Relaxed surfaces of CaCoB2 (Pnma)

Miller indices refer to the conventional cell with roughly a = 5.9 Å, b = 5.2 Å, c = 6.2 Å. A slab's termination, or an adsorbate's site, needn't be the most stable one. Unless it was free, the lattice is the bulk crystal's, which may come from another functional.

A (011) slab (24 B, 12 Ca and 12 Co atoms, net moment 3.3 μB), relaxed in r2SCAN:
48
Lattice="5.7766 0 0 0 8.0131 0 0 0 26.1159" pbc="T T F"
Ca 3.12 1.784 7.569
Ca 5.545 5.791 7.569
B 5.56 1.819 8.561
B 3.105 5.826 8.561
B 5.022 3.335 8.754
B 3.642 7.342 8.754
B 1.093 1.032 9.14
Co 1.154 3.166 9.087
B 1.796 5.039 9.14
Co 1.735 7.172 9.087
Co 5.124 0.165 9.496
Co 3.541 4.172 9.496
Ca 3.079 1.475 10.649
Ca 5.586 5.481 10.649
B 2.027 3.978 10.673
B 0.861 7.985 10.673
Ca 5.769 2.452 11.453
Ca 2.896 6.459 11.453
B 3.49 3.938 11.615
B 5.175 7.944 11.615
Co 1.776 3.981 12.811
Co 1.112 7.987 12.811
B 3.516 2.797 12.93
B 5.149 6.804 12.93
B 2.261 1.667 13.185
B 0.627 5.674 13.185
Co 4 0.484 13.305
Co 4.664 4.49 13.305
B 2.286 0.527 14.501
B 0.602 4.533 14.501
Ca 0.007 2.012 14.663
Ca 2.881 6.019 14.663
B 3.75 0.486 15.443
B 4.915 4.493 15.443
Ca 2.698 2.989 15.467
Ca 0.191 6.996 15.467
Co 2.236 0.292 16.62
Co 0.653 4.299 16.62
Co 4.623 1.299 17.029
B 4.684 3.432 16.976
Co 4.042 5.305 17.029
B 3.981 7.439 16.976
B 0.754 1.129 17.362
B 2.134 5.136 17.362
B 0.216 2.645 17.554
B 2.672 6.652 17.554
Ca 2.657 2.68 18.546
Ca 0.231 6.687 18.546
